Relaxed surfaces of AlMn9 (P4/nmm)

Miller indices refer to the conventional cell with roughly a = 3.1 Å, c = 32.1 Å. A slab's termination, or an adsorbate's site, needn't be the most stable one. Unless it was free, the lattice is the bulk crystal's, which may come from another functional.

A (001) slab (2 Al and 18 Mn atoms), relaxed in r2SCAN:
20
Lattice="3.1094 0 0 0 3.1094 0 0 0 43.2353" pbc="T T F"
Al 2.332 2.332 7.123
Mn 0.777 0.777 8.5
Mn 2.332 2.332 10.033
Mn 0.777 0.777 11.592
Mn 2.332 2.332 13.132
Mn 0.777 0.777 14.682
Mn 2.332 2.332 16.223
Mn 0.777 0.777 17.757
Mn 2.332 2.332 19.298
Mn 0.777 0.777 20.843
Mn 2.332 2.332 22.392
Mn 0.777 0.777 23.938
Mn 2.332 2.332 25.479
Mn 0.777 0.777 27.014
Mn 2.332 2.332 28.553
Mn 0.777 0.777 30.104
Mn 2.332 2.332 31.643
Mn 0.777 0.777 33.202
Mn 2.332 2.332 34.734
Al 0.777 0.777 36.11

A (001) slab with AlMn7 beyond the crystal's formula (4 Al and 34 Mn atoms), relaxed in r2SCAN:
38
Lattice="3.1094 0 0 0 3.1094 0 0 0 71.0049" pbc="T T F"
Al 0.777 0.777 7.286
Mn 2.332 2.332 8.661
Mn 0.777 0.777 10.197
Mn 2.332 2.332 11.763
Mn 0.777 0.777 13.302
Mn 2.332 2.332 14.85
Mn 0.777 0.777 16.388
Mn 2.332 2.332 17.919
Mn 0.777 0.777 19.464
Mn 2.332 2.332 21.021
Mn 0.777 0.777 22.564
Mn 2.332 2.332 24.097
Mn 0.777 0.777 25.637
Mn 2.332 2.332 27.171
Mn 0.777 0.777 28.725
Mn 2.332 2.332 30.296
Mn 0.777 0.777 31.812
Mn 2.332 2.332 33.297
Al 0.777 0.777 34.695
Al 2.332 2.332 36.31
Mn 0.777 0.777 37.708
Mn 2.332 2.332 39.193
Mn 0.777 0.777 40.709
Mn 2.332 2.332 42.28
Mn 0.777 0.777 43.834
Mn 2.332 2.332 45.368
Mn 0.777 0.777 46.908
Mn 2.332 2.332 48.441
Mn 0.777 0.777 49.984
Mn 2.332 2.332 51.542
Mn 0.777 0.777 53.086
Mn 2.332 2.332 54.617
Mn 0.777 0.777 56.155
Mn 2.332 2.332 57.703
Mn 0.777 0.777 59.242
Mn 2.332 2.332 60.807
Mn 0.777 0.777 62.344
Al 2.332 2.332 63.72

A (001) slab with AlMn5 beyond the crystal's formula (4 Al and 32 Mn atoms), relaxed in r2SCAN:
36
Lattice="3.1094 0 0 0 3.1094 0 0 0 68.0369" pbc="T T F"
Al 2.332 2.332 7.311
Mn 0.777 0.777 8.687
Mn 2.332 2.332 10.225
Mn 0.777 0.777 11.79
Mn 2.332 2.332 13.331
Mn 0.777 0.777 14.879
Mn 2.332 2.332 16.416
Mn 0.777 0.777 17.955
Mn 2.332 2.332 19.51
Mn 0.777 0.777 21.058
Mn 2.332 2.332 22.597
Mn 0.777 0.777 24.138
Mn 2.332 2.332 25.673
Mn 0.777 0.777 27.231
Mn 2.332 2.332 28.804
Mn 0.777 0.777 30.324
Mn 2.332 2.332 31.81
Al 0.777 0.777 33.21
Al 2.332 2.332 34.827
Mn 0.777 0.777 36.227
Mn 2.332 2.332 37.713
Mn 0.777 0.777 39.233
Mn 2.332 2.332 40.806
Mn 0.777 0.777 42.364
Mn 2.332 2.332 43.899
Mn 0.777 0.777 45.44
Mn 2.332 2.332 46.978
Mn 0.777 0.777 48.527
Mn 2.332 2.332 50.083
Mn 0.777 0.777 51.621
Mn 2.332 2.332 53.158
Mn 0.777 0.777 54.706
Mn 2.332 2.332 56.246
Mn 0.777 0.777 57.812
Mn 2.332 2.332 59.35
Al 0.777 0.777 60.725
